Relaxed surfaces of RuIr2 (P63/mmc)

Miller indices refer to the conventional cell with roughly a = 2.7 Å, c = 13.1 Å. A slab's termination, or an adsorbate's site, needn't be the most stable one. Unless it was free, the lattice is the bulk crystal's, which may come from another functional.

A (0001) slab (4 Ir and 2 Ru atoms), relaxed in r2SCAN+rVV10:
6
Lattice="2.7013 0 0 -1.3507 2.3394 0 0 0 25.3128" pbc="T T F"
Ir 1.351 0.78 7.246
Ru 0 0 9.372
Ir 1.351 0.78 11.52
Ir 0 1.56 13.792
Ru 0 0 15.941
Ir 0 1.56 18.067

A (10-10) slab (20 Ir and 10 Ru atoms), relaxed in r2SCAN+rVV10:
30
Lattice="2.7013 0 0 0 13.1598 0 0 0 26.1171" pbc="T T F"
Ru 0 3.29 7.346
Ir 1.351 1.131 8.07
Ir 1.351 5.449 8.07
Ir 0 7.684 8.81
Ir 0 12.056 8.81
Ru 1.351 3.29 9.537
Ru 1.351 9.87 9.498
Ir 0 1.146 10.371
Ir 0 5.434 10.371
Ir 1.351 7.718 11.089
Ir 1.351 12.021 11.089
Ru 0 9.87 11.839
Ru 0 3.29 11.929
Ir 1.351 1.14 12.693
Ir 1.351 5.44 12.693
Ir 0 7.72 13.424
Ir 0 12.02 13.424
Ru 1.351 9.87 14.188
Ru 1.351 3.29 14.278
Ir 0 1.138 15.028
Ir 0 5.441 15.028
Ir 1.351 7.726 15.746
Ir 1.351 12.014 15.746
Ru 0 3.29 16.619
Ru 0 9.87 16.58
Ir 1.351 1.104 17.307
Ir 1.351 5.476 17.307
Ir 0 7.711 18.047
Ir 0 12.029 18.047
Ru 1.351 9.87 18.771
